Relaxed surfaces of InSn2AgS4Se2 (I41/amd)

Miller indices refer to the conventional cell with roughly a = 7.7 Å, c = 32.4 Å. A slab's termination, or an adsorbate's site, needn't be the most stable one. Unless it was free, the lattice is the bulk crystal's, which may come from another functional.

A (001) slab (4 Ag, 4 In, 16 S, 8 Se and 8 Sn atoms), relaxed in r2SCAN:
40
Lattice="7.6759 0 0 0 7.6759 0 0 0 28.0346" pbc="T T F"
S 0 4.064 7.022
S 0 7.45 7.022
Se 3.838 3.93 7.167
Se 3.838 7.584 7.167
Sn 1.817 5.757 7.508
Sn 5.859 5.757 7.508
Ag 0 1.919 8.447
In 3.838 0.047 9.946
In 3.838 3.791 9.946
S 2.058 5.757 9.959
S 5.618 5.757 9.959
S 2.003 1.919 10.071
S 5.673 1.919 10.071
Ag 0 5.757 11.393
Sn 1.959 1.919 12.637
Sn 5.717 1.919 12.637
Se 3.838 0.015 12.728
Se 3.838 3.823 12.728
S 0 0.185 12.766
S 0 3.653 12.766
S 1.734 1.919 15.268
S 5.942 1.919 15.268
Se 1.904 5.757 15.306
Se 5.772 5.757 15.306
Sn 0 3.878 15.397
Sn 0 7.636 15.397
Ag 3.838 1.919 16.642
S 0 3.922 17.963
S 0 7.592 17.963
S 3.838 3.976 18.076
In 1.872 5.757 18.088
In 5.804 5.757 18.088
S 3.838 7.537 18.076
Ag 0 1.919 19.588
Sn 3.838 0.102 20.527
Sn 3.838 3.736 20.527
Se 2.011 5.757 20.867
Se 5.665 5.757 20.867
S 2.145 1.919 21.013
S 5.531 1.919 21.013

A (110) slab (8 Ag, 8 In, 32 S, 16 Se and 16 Sn atoms), relaxed in r2SCAN:
80
Lattice="10.8554 0 0 -5.4277 16.1598 0 0 0 25.2554" pbc="T T F"
Se 5.116 2.476 8.13
Se 8.389 5.467 8.148
S 2.864 10.944 8.247
S 2.419 0.137 8.307
Ag 10.621 0.244 8.325
S -0.054 8.105 8.337
S 5.318 13.27 8.257
S 5.5 8.299 8.538
Se -2.761 10.82 8.52
Se 0.056 13.482 8.494
S 2.799 15.858 8.53
S 0.112 2.777 8.705
S 2.482 5.282 8.672
In -2.639 8.057 8.681
In -0.46 16.099 8.686
Sn 2.642 2.588 8.817
Sn -0.031 5.722 8.813
Sn 5.357 10.802 8.798
Sn 2.861 13.375 8.82
Ag 1.438 9.526 9.795
Ag -4.167 14.607 9.948
In 5.358 8.065 11.148
Se 8.119 2.741 11.242
Se 5.37 5.301 11.233
S 8.014 8.232 11.232
Sn -2.736 10.768 11.2
Sn 0.018 13.433 11.222
S 0.08 15.983 11.18
In 2.741 16.158 11.181
Sn -0.077 2.654 11.311
S 2.545 2.794 11.307
S 0.104 5.32 11.29
Sn 2.716 5.465 11.295
S 10.784 0.108 11.43
S 2.738 7.99 11.368
S -0.12 10.845 11.374
Se 5.435 10.849 11.39
S -2.581 13.373 11.397
Se 2.695 13.389 11.409
Ag 4.058 1.241 12.602
Ag -1.369 6.839 12.654
S 5.356 7.972 13.825
Se 2.695 10.851 13.846
S 8.165 0.09 13.887
S 7.973 5.286 13.949
Sn 5.35 5.426 13.945
S -2.581 10.867 13.858
S -0.12 13.394 13.881
Se 5.435 13.391 13.866
Sn 8.143 2.615 13.96
Se -0.057 2.779 14.022
S 5.531 2.76 13.966
Se 2.691 5.339 14.013
Sn 0.018 10.807 14.033
S -2.841 16.007 14.024
In 10.785 0.015 14.107
In 2.741 8.082 14.074
S 0.08 8.257 14.075
Sn -2.736 13.472 14.055
Ag 6.689 9.632 15.307
Ag 1.438 14.714 15.46
Sn 5.396 2.358 16.442
Sn 8.069 5.492 16.438
Sn 2.861 10.865 16.436
Sn 5.357 13.437 16.457
In 2.789 0.023 16.574
S 7.91 2.798 16.584
S 5.539 5.302 16.551
In -0.46 8.141 16.569
S 2.799 8.382 16.725
Se -2.761 13.42 16.735
S -5.355 15.941 16.717
Se 0.056 10.757 16.761
Ag 5.193 7.836 16.931
S 7.846 7.942 16.948
S -0.054 16.135 16.918
S 5.318 10.969 16.999
S 2.864 13.295 17.008
Se 2.961 2.613 17.108
Se -0.312 5.604 17.125

A (112) slab (8 Ag, 8 In, 32 S, 16 Se and 16 Sn atoms), relaxed in r2SCAN:
80
Lattice="10.8554 0 0 0 17.047 0 0 0 24.6905" pbc="T T F"
In 2.711 16.335 6.833
S 1.315 9.564 6.946
S 5.482 16.519 7.278
S 7.945 1.963 7.789
S 8.137 10.518 7.8
Se 2.924 10.529 8.133
Se 2.822 1.982 8.166
Sn 5.473 1.721 8.363
Sn 10.5 10.513 8.368
S 5.619 4.261 8.639
S 10.554 12.907 8.672
Se 10.753 4.157 8.899
Se 5.421 12.709 8.882
Sn 8.049 4.074 9.121
Sn 8.075 12.71 9.176
Ag 8.997 0.343 9.282
Ag 7.231 8.82 9.363
S 2.51 6.94 9.563
In 5.337 15.394 9.609
S 2.752 15.52 9.626
S 8.314 6.628 9.725
S 7.977 15.167 9.781
In 0.072 6.646 10.008
Sn 2.739 0.819 10.547
Ag 4.046 5.091 10.498
Sn 2.68 9.244 10.479
Ag 1.413 13.611 10.573
S 0.078 0.879 10.745
Se 10.814 9.383 10.653
Se 5.417 0.85 10.808
S 5.286 9.403 10.772
Sn 10.838 3.37 11.499
Sn 5.32 11.968 11.51
S 2.559 3.27 11.619
Se 8.124 3.271 11.59
S 2.76 11.756 11.625
Se 8.051 11.816 11.596
S 5.428 14.379 12.225
In 8.026 5.906 12.324
S 10.69 14.608 12.32
S 10.69 5.778 12.371
In 8.026 14.48 12.367
S 5.428 6.007 12.466
S 2.559 0.069 13.071
Se 8.124 0.068 13.101
S 2.76 8.63 13.066
Se 8.051 8.57 13.095
Sn 5.32 8.418 13.181
Sn 10.838 17.016 13.192
S 0.078 2.46 13.946
Se 5.417 2.489 13.883
S 5.286 10.983 13.918
Se 10.814 11.003 14.038
Sn 2.739 2.52 14.144
Ag 1.413 6.775 14.118
Sn 2.68 11.142 14.211
Ag 4.046 15.295 14.192
In 0.072 13.74 14.683
S 7.977 5.219 14.91
S 8.314 13.758 14.965
S 2.752 4.866 15.065
In 5.337 4.992 15.081
S 2.51 13.446 15.128
Ag 7.231 11.566 15.327
Ag 8.997 2.996 15.408
Sn 8.075 7.677 15.514
Sn 8.049 16.312 15.569
Se 5.421 7.677 15.809
Se 10.753 16.229 15.791
S 10.554 7.479 16.018
S 5.619 16.125 16.052
Sn 5.473 1.618 16.327
Sn 10.5 9.873 16.322
Se 2.822 1.357 16.525
Se 2.924 9.857 16.557
S 7.945 1.376 16.901
S 8.137 9.868 16.89
S 5.482 3.867 17.412
S 1.315 10.822 17.745
In 2.711 4.051 17.858
